Relaxed structures from a DFT study of a free-standing 0.61 nm thick (100) film of Al3Sc (Pm-3m); 3 atomic layers, both faces Al-terminated, with 6 F atoms/nm² adsorbed in an ordered layer on the top face

They can include metastable forms, forms that only their symmetry keeps from distorting, and reference structures, such as a clean host or a free molecule. Many lattices were held, and may come from another functional.

A film (5 Al, 1 F and 1 Sc atoms), relaxed in PBEsol:
7
Lattice="4.0866 0 0 0 4.0866 0 0 0 19.1" pbc="T T F"
Al 0.058 1.945 7.384
Al 2.104 3.993 7.384
Al 2.092 1.957 9.394
Sc 0.063 3.987 9.454
Al 0.151 1.925 11.416
Al 2.124 3.899 11.416
F 1.274 2.777 12.71

A film (5 Al, 1 F and 1 Sc atoms), relaxed in r2SCAN:
7
Lattice="4.0866 0 0 0 4.0866 0 0 0 19.1" pbc="T T F"
Al 3.996 1.964 7.428
Al 1.962 3.998 7.428
Al 1.945 1.948 9.443
Sc 4.001 4.004 9.518
Al 1.971 0.017 11.487
Al 0.015 1.974 11.487
F 1.127 1.13 12.769

A film (5 Al, 1 F and 1 Sc atoms), relaxed in PBEsol:
7
Lattice="4.0866 0 0 0 4.0866 0 0 0 19.1" pbc="T T F"
Al 0.005 1.955 7.498
Al 2.049 3.998 7.494
Al 2.049 1.955 9.536
Sc 0.005 3.998 9.534
Al 2.049 3.998 11.377
Al 0.005 1.955 11.58
F 0.005 1.955 13.264

A film (5 Al, 1 F and 1 Sc atoms), relaxed in r2SCAN:
7
Lattice="4.0866 0 0 0 4.0866 0 0 0 19.1" pbc="T T F"
Al 0.005 1.955 7.484
Al 2.049 3.998 7.476
Al 2.049 1.955 9.533
Sc 0.005 3.998 9.532
Al 2.049 3.998 11.379
Al 0.005 1.955 11.602
F 0.005 1.955 13.276
